Relaxed structures from a DFT study of these cases:
- methoxo(methyl)bis(methylcyclopentadienyl)hafnium adsorbed on a full inhibitor layer of bis(dimethylamino)dimethylsilane (bound by SiMe2(NMe2)2 + H* → SiC4H12N* + C2H7N; 1.7 per nm²) on amorphous HfO2 with 6.7 OH per nm²
- the reaction O-H* + Hf(MeCp)2Me(OMe) → O-Hf(MeCp)2Me* + MeOH (Hf(MeCp)2Me(OMe) = methoxo(methyl)bis(methylcyclopentadienyl)hafnium) at a full inhibitor layer of bis(dimethylamino)dimethylsilane (bound by SiMe2(NMe2)2 + H* → SiC4H12N* + C2H7N; 1.7 per nm²) on amorphous HfO2 with 6.7 OH per nm²
- the reaction O-H* + Hf(MeCp)2Me(OMe) → O-Hf(MeCp)2(OMe)* + CH4 (Hf(MeCp)2Me(OMe) = methoxo(methyl)bis(methylcyclopentadienyl)hafnium) at a full inhibitor layer of bis(dimethylamino)dimethylsilane (bound by SiMe2(NMe2)2 + H* → SiC4H12N* + C2H7N; 1.7 per nm²) on amorphous HfO2 with 6.7 OH per nm²
- the reaction O-[C4H12NSi]* + Hf(MeCp)2Me(OMe) → O-Hf(MeCp)2(OMe)* + [C4H12NSi]Me (Hf(MeCp)2Me(OMe) = methoxo(methyl)bis(methylcyclopentadienyl)hafnium) at a full inhibitor layer of bis(dimethylamino)dimethylsilane (bound by SiMe2(NMe2)2 + H* → SiC4H12N* + C2H7N; 1.7 per nm²) on amorphous HfO2 with 6.7 OH per nm²
- methoxo(methyl)bis(methylcyclopentadienyl)hafnium adsorbed on a full inhibitor layer of bis(dimethylamino)dimethylsilane (bound by SiMe2(NMe2)2 + H* → SiC4H12N* + C2H7N; 1.7 per nm²), less one molecule per cell, on amorphous HfO2 with 6.7 OH per nm²
- the reaction O-H* + Hf(MeCp)2Me(OMe) → O-Hf(MeCp)2Me* + MeOH (Hf(MeCp)2Me(OMe) = methoxo(methyl)bis(methylcyclopentadienyl)hafnium) at a full inhibitor layer of bis(dimethylamino)dimethylsilane (bound by SiMe2(NMe2)2 + H* → SiC4H12N* + C2H7N; 1.7 per nm²), less one molecule per cell, on amorphous HfO2 with 6.7 OH per nm²
- the reaction O-H* + Hf(MeCp)2Me(OMe) → O-Hf(MeCp)2(OMe)* + CH4 (Hf(MeCp)2Me(OMe) = methoxo(methyl)bis(methylcyclopentadienyl)hafnium) at a full inhibitor layer of bis(dimethylamino)dimethylsilane (bound by SiMe2(NMe2)2 + H* → SiC4H12N* + C2H7N; 1.7 per nm²), less one molecule per cell, on amorphous HfO2 with 6.7 OH per nm²
- the reaction O-[C4H12NSi]* + Hf(MeCp)2Me(OMe) → O-Hf(MeCp)2(OMe)* + [C4H12NSi]Me (Hf(MeCp)2Me(OMe) = methoxo(methyl)bis(methylcyclopentadienyl)hafnium) at a full inhibitor layer of bis(dimethylamino)dimethylsilane (bound by SiMe2(NMe2)2 + H* → SiC4H12N* + C2H7N; 1.7 per nm²), less one molecule per cell, on amorphous HfO2 with 6.7 OH per nm²

They can include metastable forms and reference structures, such as a clean host or a free molecule. Learned potentials proposed many of the starting structures, and made any amorphous part.

A slab (C18H45Hf29NO64Si), relaxed in r2SCAN+rVV10 with the first 49 atoms held:
158
Lattice="11.0452 0 0 -0.3012 10.8186 0 0 0 30" pbc="T T F"
H 3.936 6.808 6
O 4.147 7.473 6.655
H 0.503 1.544 7.021
H 2.618 3.776 7.005
O 1.034 0.885 7.479
O 1.971 3.436 7.627
H 6.892 8.544 7.691
O 1.544 9.102 7.87
O 9.528 8.735 8.066
Hf 3.057 7.979 8.209
H 4.377 10.627 8.22
O 2.018 6.307 8.3
O 4.565 9.685 8.312
O 6.901 8.257 8.61
Hf -0.088 9.996 8.559
O 10.165 4.413 8.75
Hf 2.333 1.742 8.914
O 4.261 1.958 8.916
Hf 1.026 4.792 8.981
H 6.879 6.044 8.958
O 9.872 0.572 9.287
O 6.962 5.309 9.578
O 7.571 2.533 9.751
Hf 8.725 8.243 9.782
O 1.72 0.124 9.932
Hf 5.617 9.168 10.042
O 1.548 3.061 10.13
Hf 8.717 4.309 10.109
O 3.958 7.954 10.117
Hf 5.618 2.347 10.356
O 9.403 6.454 10.389
O 10.53 9.066 10.431
O 5.564 0.263 10.567
Hf 8.797 1.012 10.78
O 7.66 9.826 10.836
O 0.983 5.385 10.872
O 5.046 4.194 10.951
O 6.887 7.56 10.973
O 9.74 2.813 11.216
Hf 6.206 5.764 11.69
O 1.466 8.172 11.661
Hf 0.733 10.249 11.7
Hf -0.152 6.857 11.828
Hf 0.517 3.438 11.92
O 7.726 4.499 11.956
O 4.279 2.079 12.061
O 6.846 1.814 12.203
Hf 3.387 7.977 12.179
O 5.192 9.052 12.168
O 9.951 0.16 12.268
O 0.974 1.476 12.335
O 4.173 6.113 12.331
O 2.798 10.179 12.546
Hf 5.148 0.299 12.638
O 10.297 5.037 12.597
Hf 7.385 8.7 12.741
Hf 4.026 4.003 12.771
O 9.41 8.091 12.792
O 2.086 3.869 13.153
O 6.74 6.888 13.466
O 6.691 10.458 13.488
Hf 7.474 3.12 13.617
O 5.774 4.25 13.612
O 0.455 9.905 13.733
O 0.398 6.865 13.911
Hf 10.787 1.059 13.986
O -0.072 3.152 14.234
O 3.033 8.111 14.241
O 8.861 1.726 14.268
O 4.44 0.146 14.531
Hf 10.226 5.149 14.582
Hf 10.168 8.595 14.745
O 8.281 4.702 14.81
O 7.946 8.764 14.837
Hf 2.262 10.095 14.774
H 5.789 4.911 14.896
O 3.207 5.175 14.994
Hf 7.908 0.133 15.142
O 1.574 1.224 15.054
O 6.562 1.854 15.096
Hf 1.866 3.327 15.152
O 3.893 2.84 15.278
Hf 1.946 6.795 15.348
Hf 7.432 6.711 15.373
O 9.632 10.518 15.405
O 9.471 6.84 15.618
O 0.752 5.05 15.823
O 5.868 5.355 15.821
O 0.998 8.601 15.86
Hf 4.92 1.321 16.118
O 3.101 10.693 16.71
O 6.263 10.7 16.733
Hf 4.21 4.634 16.78
O 6.676 7.657 16.981
H 6.182 9.769 17.018
O 2.976 6.441 17.144
H 0.708 1.022 17.229
O 2.361 3.591 17.244
H 2.487 10.703 17.478
O 5.089 2.812 17.568
H 1.686 4.178 17.606
H 7.511 4.685 17.593
H 6.093 7.145 17.558
H 9.968 9.042 17.815
H 8.323 3.155 17.898
H 3.222 6.966 17.907
H 0.535 6.929 18.176
C 0.582 0.84 18.299
H 5.759 2.993 18.299
C 7.938 4.063 18.381
H 10.602 0.497 18.472
O 4.985 5.438 18.483
H 3.784 8.885 18.476
O 1.234 10.709 18.734
H 0.731 1.782 18.84
H 8.783 4.596 18.839
C 10.143 8.533 18.753
C -0.034 7.428 18.946
H 3.641 1.031 19.436
N 6.9 3.715 19.354
C 3.504 8.839 19.522
H 8.55 10.717 19.523
H 5.307 0.465 19.572
H 7.455 6.899 19.619
Si 5.823 5.047 19.814
H 2.876 6.715 19.842
H 7.845 1.929 19.917
C 9.572 8.884 19.993
C 4.342 0.499 20.086
Hf 1.082 9.299 20.11
H 7.512 9.404 20.059
C 3.014 7.714 20.23
C 8.486 9.879 20.22
C -0.084 7.08 20.319
C 7.431 2.829 20.382
C 6.797 6.516 20.405
C 3.565 9.941 20.413
H 6.118 7.323 20.695
H 4.143 3.517 20.792
H 0.466 6.28 20.791
H 4.467 1.088 20.996
H 8.236 3.297 20.968
C 10.109 7.996 20.967
H 6.641 2.518 21.065
C 4.69 4.395 21.143
H 8.5 10.273 21.237
H 10.825 0.442 21.326
H 7.42 6.272 21.27
H 3.958 5.165 21.398
C 2.752 8.119 21.559
C 3.088 9.489 21.665
C 0.408 10.785 21.657
H 1.459 0.76 21.751
H 9.873 8.015 22.022
H 5.214 4.131 22.064
H 2.363 7.495 22.35
H 2.999 10.094 22.554
H 0.227 10.387 22.661

A slab (C18H45Hf29NO64Si), relaxed in r2SCAN+rVV10 with the first 49 atoms held:
158
Lattice="11.0452 0 0 -0.3012 10.8186 0 0 0 30" pbc="T T F"
H 3.936 6.808 6
O 4.147 7.473 6.655
H 0.503 1.544 7.021
H 2.618 3.776 7.005
O 1.034 0.885 7.479
O 1.971 3.436 7.627
H 6.892 8.544 7.691
O 1.544 9.102 7.87
O 9.528 8.735 8.066
Hf 3.057 7.979 8.209
H 4.377 10.627 8.22
O 2.018 6.307 8.3
O 4.565 9.685 8.312
O 6.901 8.257 8.61
Hf -0.088 9.996 8.559
O 10.165 4.413 8.75
Hf 2.333 1.742 8.914
O 4.261 1.958 8.916
Hf 1.026 4.792 8.981
H 6.879 6.044 8.958
O 9.872 0.572 9.287
O 6.962 5.309 9.578
O 7.571 2.533 9.751
Hf 8.725 8.243 9.782
O 1.72 0.124 9.932
Hf 5.617 9.168 10.042
O 1.548 3.061 10.13
Hf 8.717 4.309 10.109
O 3.958 7.954 10.117
Hf 5.618 2.347 10.356
O 9.403 6.454 10.389
O 10.53 9.066 10.431
O 5.564 0.263 10.567
Hf 8.797 1.012 10.78
O 7.66 9.826 10.836
O 0.983 5.385 10.872
O 5.046 4.194 10.951
O 6.887 7.56 10.973
O 9.74 2.813 11.216
Hf 6.206 5.764 11.69
O 1.466 8.172 11.661
Hf 0.733 10.249 11.7
Hf -0.152 6.857 11.828
Hf 0.517 3.438 11.92
O 7.726 4.499 11.956
O 4.279 2.079 12.061
O 6.846 1.814 12.203
Hf 3.387 7.977 12.179
O 5.192 9.052 12.168
O 9.952 0.161 12.268
O 0.976 1.477 12.338
O 4.173 6.113 12.332
O 2.798 10.179 12.544
Hf 5.145 0.298 12.637
O 10.298 5.037 12.597
Hf 7.382 8.7 12.74
Hf 4.025 4.003 12.77
O 9.409 8.089 12.79
O 2.086 3.869 13.155
O 6.74 6.888 13.465
O 6.689 10.458 13.488
Hf 7.474 3.12 13.617
O 5.774 4.248 13.611
O 0.456 9.907 13.733
O 0.398 6.866 13.912
Hf 10.79 1.061 13.99
O -0.071 3.154 14.233
O 3.03 8.112 14.242
O 8.862 1.727 14.27
O 4.436 0.15 14.53
Hf 10.227 5.149 14.583
Hf 10.165 8.593 14.739
O 8.281 4.702 14.81
O 7.946 8.764 14.832
Hf 2.259 10.097 14.779
H 5.789 4.911 14.893
O 3.207 5.179 14.998
Hf 7.906 0.133 15.14
O 1.57 1.226 15.066
O 6.562 1.855 15.097
Hf 1.866 3.327 15.154
O 3.892 2.842 15.282
Hf 7.432 6.711 15.372
Hf 1.945 6.797 15.353
O 9.629 10.515 15.404
O 9.471 6.841 15.617
O 0.751 5.051 15.825
O 5.87 5.354 15.817
O 0.997 8.604 15.862
Hf 4.921 1.32 16.118
O 3.107 10.688 16.712
O 6.263 10.7 16.731
Hf 4.215 4.636 16.783
O 6.677 7.659 16.977
H 6.182 9.769 17.017
O 2.981 6.443 17.149
O 2.362 3.603 17.248
H 0.024 0.307 17.487
H 7.515 4.584 17.519
H 2.504 10.688 17.489
O 5.085 2.812 17.568
H 1.69 4.197 17.604
H 6.097 7.145 17.558
H 10.225 8.861 17.742
H 1.086 1.667 17.907
H 8.336 3.075 17.886
H 3.222 6.975 17.909
C 0.597 0.771 18.296
H 5.761 2.983 18.297
C 7.952 4.001 18.331
H 0.715 6.769 18.394
O 5.012 5.433 18.479
H 3.841 8.874 18.468
C 10.314 8.431 18.727
H 8.8 4.556 18.757
O 1.289 10.704 18.785
H 10.958 1.072 19.098
C 0.105 7.342 19.077
H 8.667 10.623 19.088
N 6.926 3.69 19.328
H 3.711 1.015 19.393
H 7.546 6.868 19.536
C 3.581 8.835 19.52
H 5.386 0.479 19.559
Si 5.881 5.047 19.792
H 7.846 1.895 19.905
H 2.981 6.708 19.871
C 9.665 8.9 19.886
H 7.611 9.448 19.861
C 8.591 9.933 19.93
C 4.413 0.505 20.058
C 3.116 7.711 20.248
Hf 1.17 9.287 20.158
C 6.897 6.506 20.339
C 7.464 2.814 20.362
C 3.652 9.944 20.401
C -0.043 7.122 20.471
H 6.241 7.332 20.634
H 4.198 3.563 20.835
H 8.295 3.277 20.915
H 8.608 10.508 20.857
H 4.515 1.109 20.961
C 10.116 8.098 20.972
H 6.688 2.536 21.073
H 0.457 6.36 21.05
C 4.774 4.433 21.161
H 7.533 6.26 21.193
H 4.067 5.22 21.431
H 10.868 0.315 21.525
C 2.879 8.125 21.578
C 3.207 9.498 21.667
H 1.509 0.733 21.819
C 0.504 10.714 21.764
H 9.808 8.213 22.001
H 5.321 4.166 22.068
H 2.514 7.504 22.383
H 3.132 10.111 22.552
H 0.431 10.286 22.769

A slab (C4H25Hf28NO63Si), relaxed in r2SCAN+rVV10 with the first 49 atoms held:
122
Lattice="11.0452 0 0 -0.3012 10.8186 0 0 0 30" pbc="T T F"
H 3.936 6.808 6
O 4.147 7.473 6.655
H 0.503 1.544 7.021
H 2.618 3.776 7.005
O 1.034 0.885 7.479
O 1.971 3.436 7.627
H 6.892 8.544 7.691
O 1.544 9.102 7.87
O 9.528 8.735 8.066
Hf 3.057 7.979 8.209
H 4.377 10.627 8.22
O 2.018 6.307 8.3
O 4.565 9.685 8.312
O 6.901 8.257 8.61
Hf -0.088 9.996 8.559
O 10.165 4.413 8.75
Hf 2.333 1.742 8.914
O 4.261 1.958 8.916
Hf 1.026 4.792 8.981
H 6.879 6.044 8.958
O 9.872 0.572 9.287
O 6.962 5.309 9.578
O 7.571 2.533 9.751
Hf 8.725 8.243 9.782
O 1.72 0.124 9.932
Hf 5.617 9.168 10.042
O 1.548 3.061 10.13
Hf 8.717 4.309 10.109
O 3.958 7.954 10.117
Hf 5.618 2.347 10.356
O 9.403 6.454 10.389
O 10.53 9.066 10.431
O 5.564 0.263 10.567
Hf 8.797 1.012 10.78
O 7.66 9.826 10.836
O 0.983 5.385 10.872
O 5.046 4.194 10.951
O 6.887 7.56 10.973
O 9.74 2.813 11.216
Hf 6.206 5.764 11.69
O 1.466 8.172 11.661
Hf 0.733 10.249 11.7
Hf -0.152 6.857 11.828
Hf 0.517 3.438 11.92
O 7.726 4.499 11.956
O 4.279 2.079 12.061
O 6.846 1.814 12.203
Hf 3.387 7.977 12.179
O 5.192 9.052 12.168
O 9.96 0.164 12.262
O 0.985 1.48 12.342
O 4.175 6.114 12.334
O 2.795 10.179 12.548
Hf 5.154 0.299 12.636
O 10.296 5.04 12.596
Hf 7.386 8.698 12.741
Hf 4.031 3.994 12.781
O 9.41 8.092 12.796
O 2.085 3.898 13.155
O 6.739 6.889 13.464
O 6.695 10.46 13.484
Hf 7.486 3.13 13.604
O 5.787 4.262 13.603
O 0.453 9.906 13.731
O 0.397 6.87 13.92
Hf 10.79 1.062 13.989
O -0.071 3.155 14.222
O 3.019 8.112 14.244
O 8.864 1.729 14.262
O 4.442 0.135 14.53
Hf 10.231 5.155 14.581
O 8.287 4.703 14.811
Hf 10.163 8.6 14.755
O 7.942 8.765 14.837
Hf 2.257 10.088 14.759
H 5.795 4.897 14.897
O 3.208 5.209 15.021
Hf 7.911 0.135 15.137
O 1.568 1.226 15.073
O 6.568 1.875 15.082
Hf 1.863 3.323 15.145
O 3.896 2.857 15.201
Hf 7.433 6.704 15.369
Hf 1.932 6.803 15.374
O 9.627 10.522 15.396
O 9.471 6.842 15.622
O 0.75 5.044 15.823
O 5.876 5.337 15.823
O 0.997 8.621 15.864
Hf 4.925 1.359 16.077
O 3.114 10.708 16.707
O 6.249 10.73 16.713
Hf 4.203 4.669 16.789
O 6.685 7.631 16.982
H 6.145 9.81 17.016
O 2.371 3.576 17.228
O 2.96 6.449 17.181
H 2.498 10.801 17.439
H 6.089 7.119 17.546
O 5.044 2.822 17.551
H 1.694 4.159 17.591
H 7.564 4.582 17.566
H 8.212 2.969 17.826
H 3.144 6.947 17.98
H 5.725 2.999 18.283
C 7.927 3.898 18.335
O 5.023 5.462 18.481
H 8.825 4.326 18.801
N 6.866 3.635 19.308
H 7.613 6.8 19.461
H 7.611 1.739 19.814
Si 5.895 5.041 19.779
C 7.296 2.665 20.308
C 7.001 6.448 20.295
H 6.409 7.299 20.643
H 8.145 3.026 20.907
H 4.209 3.613 20.891
H 6.476 2.424 20.983
H 7.668 6.153 21.11
C 4.785 4.499 21.171
H 4.071 5.296 21.39
H 5.326 4.28 22.094

A slab (C4H25Hf28NO63Si), relaxed in r2SCAN+rVV10 with the first 49 atoms held:
122
Lattice="11.0452 0 0 -0.3012 10.8186 0 0 0 30" pbc="T T F"
H 3.936 6.808 6
O 4.147 7.473 6.655
H 0.503 1.544 7.021
H 2.618 3.776 7.005
O 1.034 0.885 7.479
O 1.971 3.436 7.627
H 6.892 8.544 7.691
O 1.544 9.102 7.87
O 9.528 8.735 8.066
Hf 3.057 7.979 8.209
H 4.377 10.627 8.22
O 2.018 6.307 8.3
O 4.565 9.685 8.312
O 6.901 8.257 8.61
Hf -0.088 9.996 8.559
O 10.165 4.413 8.75
Hf 2.333 1.742 8.914
O 4.261 1.958 8.916
Hf 1.026 4.792 8.981
H 6.879 6.044 8.958
O 9.872 0.572 9.287
O 6.962 5.309 9.578
O 7.571 2.533 9.751
Hf 8.725 8.243 9.782
O 1.72 0.124 9.932
Hf 5.617 9.168 10.042
O 1.548 3.061 10.13
Hf 8.717 4.309 10.109
O 3.958 7.954 10.117
Hf 5.618 2.347 10.356
O 9.403 6.454 10.389
O 10.53 9.066 10.431
O 5.564 0.263 10.567
Hf 8.797 1.012 10.78
O 7.66 9.826 10.836
O 0.983 5.385 10.872
O 5.046 4.194 10.951
O 6.887 7.56 10.973
O 9.74 2.813 11.216
Hf 6.206 5.764 11.69
O 1.466 8.172 11.661
Hf 0.733 10.249 11.7
Hf -0.152 6.857 11.828
Hf 0.517 3.438 11.92
O 7.726 4.499 11.956
O 4.279 2.079 12.061
O 6.846 1.814 12.203
Hf 3.387 7.977 12.179
O 5.192 9.052 12.168
O 9.96 0.164 12.262
O 0.984 1.48 12.341
O 4.174 6.113 12.331
O 2.794 10.179 12.548
Hf 5.154 0.299 12.636
O 10.296 5.04 12.596
Hf 7.386 8.698 12.742
Hf 4.031 3.994 12.782
O 9.41 8.092 12.796
O 2.085 3.897 13.154
O 6.74 6.889 13.464
O 6.696 10.46 13.484
Hf 7.487 3.13 13.604
O 5.787 4.262 13.603
O 0.453 9.906 13.73
O 0.397 6.87 13.92
Hf 10.791 1.062 13.989
O -0.07 3.155 14.222
O 3.019 8.111 14.244
O 8.864 1.729 14.263
O 4.442 0.133 14.53
Hf 10.231 5.155 14.581
O 8.287 4.703 14.811
Hf 10.164 8.599 14.755
O 7.942 8.765 14.838
Hf 2.257 10.088 14.759
H 5.795 4.898 14.897
O 3.208 5.208 15.02
Hf 7.911 0.135 15.138
O 1.569 1.226 15.072
O 6.568 1.874 15.081
Hf 1.863 3.323 15.145
O 3.897 2.857 15.201
Hf 7.434 6.704 15.37
Hf 1.933 6.802 15.374
O 9.628 10.522 15.396
O 9.472 6.841 15.623
O 0.75 5.044 15.824
O 5.875 5.337 15.823
O 0.998 8.621 15.864
Hf 4.925 1.358 16.077
O 3.115 10.708 16.707
O 6.252 10.734 16.717
Hf 4.204 4.666 16.788
O 6.69 7.627 16.987
H 6.149 9.815 17.023
O 2.371 3.575 17.227
O 2.963 6.449 17.18
H 2.5 10.798 17.441
O 5.044 2.819 17.551
H 1.694 4.159 17.591
H 7.569 4.595 17.581
H 6.093 7.116 17.551
H 8.214 2.978 17.82
H 3.145 6.945 17.98
H 5.728 2.995 18.282
C 7.929 3.9 18.341
O 5.022 5.455 18.483
H 8.824 4.321 18.816
N 6.864 3.624 19.307
H 7.602 6.789 19.494
H 7.618 1.73 19.804
Si 5.886 5.024 19.783
C 7.294 2.649 20.302
C 6.985 6.428 20.32
H 6.391 7.275 20.674
H 8.136 3.013 20.908
H 4.198 3.577 20.866
H 6.471 2.398 20.97
H 7.648 6.126 21.135
C 4.765 4.464 21.16
H 4.044 5.255 21.379
H 5.299 4.24 22.086

A slab (C18H45Hf29NO64Si), relaxed in r2SCAN+rVV10 with the first 49 atoms held:
158
Lattice="11.0452 0 0 -0.3012 10.8186 0 0 0 30" pbc="T T F"
H 3.936 6.808 6
O 4.147 7.473 6.655
H 0.503 1.544 7.021
H 2.618 3.776 7.005
O 1.034 0.885 7.479
O 1.971 3.436 7.627
H 6.892 8.544 7.691
O 1.544 9.102 7.87
O 9.528 8.735 8.066
Hf 3.057 7.979 8.209
H 4.377 10.627 8.22
O 2.018 6.307 8.3
O 4.565 9.685 8.312
O 6.901 8.257 8.61
Hf -0.088 9.996 8.559
O 10.165 4.413 8.75
Hf 2.333 1.742 8.914
O 4.261 1.958 8.916
Hf 1.026 4.792 8.981
H 6.879 6.044 8.958
O 9.872 0.572 9.287
O 6.962 5.309 9.578
O 7.571 2.533 9.751
Hf 8.725 8.243 9.782
O 1.72 0.124 9.932
Hf 5.617 9.168 10.042
O 1.548 3.061 10.13
Hf 8.717 4.309 10.109
O 3.958 7.954 10.117
Hf 5.618 2.347 10.356
O 9.403 6.454 10.389
O 10.53 9.066 10.431
O 5.564 0.263 10.567
Hf 8.797 1.012 10.78
O 7.66 9.826 10.836
O 0.983 5.385 10.872
O 5.046 4.194 10.951
O 6.887 7.56 10.973
O 9.74 2.813 11.216
Hf 6.206 5.764 11.69
O 1.466 8.172 11.661
Hf 0.733 10.249 11.7
Hf -0.152 6.857 11.828
Hf 0.517 3.438 11.92
O 7.726 4.499 11.956
O 4.279 2.079 12.061
O 6.846 1.814 12.203
Hf 3.387 7.977 12.179
O 5.192 9.052 12.168
O 9.971 0.167 12.254
O 4.171 6.115 12.327
O 1.007 1.48 12.368
O 2.796 10.17 12.548
Hf 5.152 0.301 12.636
O 10.29 5.043 12.586
Hf 7.387 8.696 12.738
Hf 4.025 3.997 12.781
O 9.42 8.103 12.795
O 2.078 3.912 13.145
O 6.74 6.892 13.456
O 6.695 10.457 13.473
Hf 7.461 3.123 13.616
O 5.779 4.278 13.601
O 0.47 9.919 13.745
O 0.395 6.872 13.924
Hf 10.775 1.07 13.982
O -0.073 3.155 14.197
O 8.856 1.736 14.269
O 3.028 8.109 14.26
O 4.44 0.102 14.528
Hf 10.219 5.15 14.568
O 8.28 4.694 14.815
Hf 10.162 8.602 14.753
O 7.951 8.768 14.827
Hf 2.278 10.043 14.779
H 5.767 4.942 14.879
O 6.532 1.85 15.045
O 3.205 5.212 14.999
Hf 7.888 0.141 15.13
Hf 1.857 3.347 15.135
O 1.49 1.232 15.199
O 3.863 2.831 15.165
Hf 7.44 6.703 15.364
Hf 1.924 6.781 15.393
O 9.618 10.532 15.368
O 9.478 6.834 15.601
O 0.736 5.025 15.811
O 5.852 5.387 15.801
O 1.035 8.636 15.87
Hf 4.87 1.335 16.08
O 6.246 10.76 16.723
H 1.245 0.822 16.783
Hf 4.212 4.689 16.794
O 3.064 10.804 16.792
O 6.778 7.626 16.99
H 6.134 9.849 17.05
O 2.369 3.582 17.225
O 2.899 6.372 17.183
H 10.108 1.082 17.366
H 4.168 8.371 17.438
O 5.108 2.867 17.476
H 7.553 4.521 17.497
H 10.073 9.541 17.453
H 1.722 4.211 17.573
H 6.109 7.246 17.573
O 1.023 0.556 17.727
H 8.25 2.941 17.826
H 9.133 8.067 17.771
C 10.884 1.244 18.117
H 2.772 6.743 18.069
H 0.037 2.315 18.223
H 5.755 3.026 18.238
C 9.775 8.823 18.221
C 7.95 3.888 18.293
H 10.771 6.101 18.333
O 5.017 5.408 18.493
C 4.153 8.78 18.451
H 5.098 9.322 18.579
H 8.845 4.365 18.718
Hf 2.518 10.312 18.678
C 0.236 6.87 18.902
C -0.092 8.207 18.886
H 9.152 9.375 18.937
H 10.543 0.841 19.068
H 5.418 0.99 19.133
H 3.205 2.54 19.072
H 4.198 7.943 19.152
N 6.916 3.644 19.302
H 7.731 6.773 19.293
C 4.528 0.866 19.732
C 3.373 1.689 19.715
C 0.859 8.918 19.722
Si 5.966 5.077 19.764
C 1.344 6.673 19.79
H 7.741 1.804 19.896
H 1.819 5.724 20.015
C 7.106 6.498 20.145
C 7.414 2.751 20.343
C 1.696 7.889 20.331
H 0.485 9.746 20.33
H 0.839 2.568 20.37
H 6.53 7.387 20.42
C 2.45 1.173 20.654
C 4.01 10.652 20.676
H 8.274 3.178 20.88
H 4.692 9.848 20.905
H 7.767 6.257 20.982
C 1.171 1.814 21.083
H 6.628 2.526 21.062
H 4.391 3.708 21.117
H 2.478 8.051 21.058
C 3.036 0.025 21.237
H 0.365 1.091 21.227
C 4.949 4.637 21.259
H 4.224 5.437 21.432
H 1.32 2.318 22.042
H 2.265 10.212 21.977
H 5.554 4.539 22.163

A slab (C17H41Hf29NO63Si), relaxed in r2SCAN+rVV10 with the first 49 atoms held:
152
Lattice="11.0452 0 0 -0.3012 10.8186 0 0 0 30" pbc="T T F"
H 3.936 6.808 6
O 4.147 7.473 6.655
H 0.503 1.544 7.021
H 2.618 3.776 7.005
O 1.034 0.885 7.479
O 1.971 3.436 7.627
H 6.892 8.544 7.691
O 1.544 9.102 7.87
O 9.528 8.735 8.066
Hf 3.057 7.979 8.209
H 4.377 10.627 8.22
O 2.018 6.307 8.3
O 4.565 9.685 8.312
O 6.901 8.257 8.61
Hf -0.088 9.996 8.559
O 10.165 4.413 8.75
Hf 2.333 1.742 8.914
O 4.261 1.958 8.916
Hf 1.026 4.792 8.981
H 6.879 6.044 8.958
O 9.872 0.572 9.287
O 6.962 5.309 9.578
O 7.571 2.533 9.751
Hf 8.725 8.243 9.782
O 1.72 0.124 9.932
Hf 5.617 9.168 10.042
O 1.548 3.061 10.13
Hf 8.717 4.309 10.109
O 3.958 7.954 10.117
Hf 5.618 2.347 10.356
O 9.403 6.454 10.389
O 10.53 9.066 10.431
O 5.564 0.263 10.567
Hf 8.797 1.012 10.78
O 7.66 9.826 10.836
O 0.983 5.385 10.872
O 5.046 4.194 10.951
O 6.887 7.56 10.973
O 9.74 2.813 11.216
Hf 6.206 5.764 11.69
O 1.466 8.172 11.661
Hf 0.733 10.249 11.7
Hf -0.152 6.857 11.828
Hf 0.517 3.438 11.92
O 7.726 4.499 11.956
O 4.279 2.079 12.061
O 6.846 1.814 12.203
Hf 3.387 7.977 12.179
O 5.192 9.052 12.168
O 9.957 0.155 12.266
O 0.981 1.477 12.334
O 4.173 6.119 12.329
O 10.299 5.039 12.602
O 2.795 10.193 12.561
Hf 5.125 0.295 12.653
Hf 7.383 8.714 12.728
Hf 4.035 3.994 12.791
O 9.416 8.095 12.784
O 2.085 3.902 13.137
O 6.752 6.902 13.453
O 6.677 10.46 13.484
Hf 7.476 3.121 13.612
O 5.798 4.292 13.594
O 0.468 9.902 13.733
O 0.392 6.87 13.919
Hf 10.788 1.062 13.98
O -0.057 3.149 14.222
O 3.024 8.12 14.242
O 8.872 1.739 14.262
O 4.423 0.086 14.585
Hf 10.233 5.147 14.586
Hf 10.156 8.597 14.727
O 8.293 4.708 14.805
H 5.815 4.942 14.841
O 7.963 8.779 14.812
Hf 2.233 10.107 14.811
O 3.232 5.205 14.968
Hf 7.903 0.15 15.128
O 1.582 1.216 15.054
O 6.555 1.855 15.055
O 3.908 2.838 15.127
Hf 1.889 3.327 15.121
Hf 7.436 6.742 15.349
Hf 1.951 6.79 15.344
O 9.636 10.523 15.38
O 9.477 6.852 15.629
O 0.77 5.027 15.815
O 5.889 5.399 15.77
O 1.022 8.618 15.862
Hf 4.883 1.355 16.102
O 6.243 10.711 16.687
Hf 4.25 4.721 16.753
O 6.6 7.747 16.882
H 6.154 9.772 16.95
O 3.353 0.161 16.983
O 2.954 6.398 17.142
H 0.522 1.524 17.175
O 2.456 3.563 17.191
H 7.614 4.389 17.315
O 5.186 2.941 17.441
H 6.006 7.238 17.451
H -0.041 9.717 17.485
H 1.786 4.146 17.569
H 8.367 2.896 17.858
H 3.004 6.919 17.956
C 0.511 1.008 18.122
H 5.837 3.1 18.193
C 8.039 3.89 18.188
C 0.052 10.437 18.281
O 5.098 5.522 18.433
H 1.783 8.256 18.376
H 8.927 4.445 18.524
H 3.559 8.41 18.624
H 5.782 0.864 18.656
Hf 2.728 0.078 18.898
H 0.2 3.622 18.921
H 7.945 6.852 18.897
C 2.567 8.661 19.019
N 7.028 3.756 19.241
C 0.697 1.599 19.398
C 5.076 0.743 19.46
Si 6.156 5.255 19.63
H 4.123 2.751 19.678
C 0.734 3.068 19.697
C 0.137 10.149 19.663
H 1.746 3.477 19.756
C 7.39 6.643 19.813
C 4.211 1.729 20.014
H 7.885 1.979 19.97
H 2.477 8.224 20.016
H 5.082 9.433 19.982
H 6.897 7.575 20.103
H 0.058 9.172 20.113
C 4.594 10.374 20.181
C 0.637 0.545 20.347
C 7.539 2.948 20.346
H 0.233 3.28 20.643
H 8.108 6.395 20.601
H 8.39 3.427 20.854
C 3.572 1.162 21.148
H 6.755 2.76 21.077
C 3.65 10.626 21.207
H 4.642 4.16 21.301
C 5.282 5.042 21.263
H 0.707 0.66 21.417
H 4.648 5.918 21.426
H 2.144 2.651 21.81
H 3.298 9.91 21.936
H 5.985 4.985 22.098
C 2.823 1.899 22.208
H 2.254 1.218 22.843
H 3.536 2.42 22.854
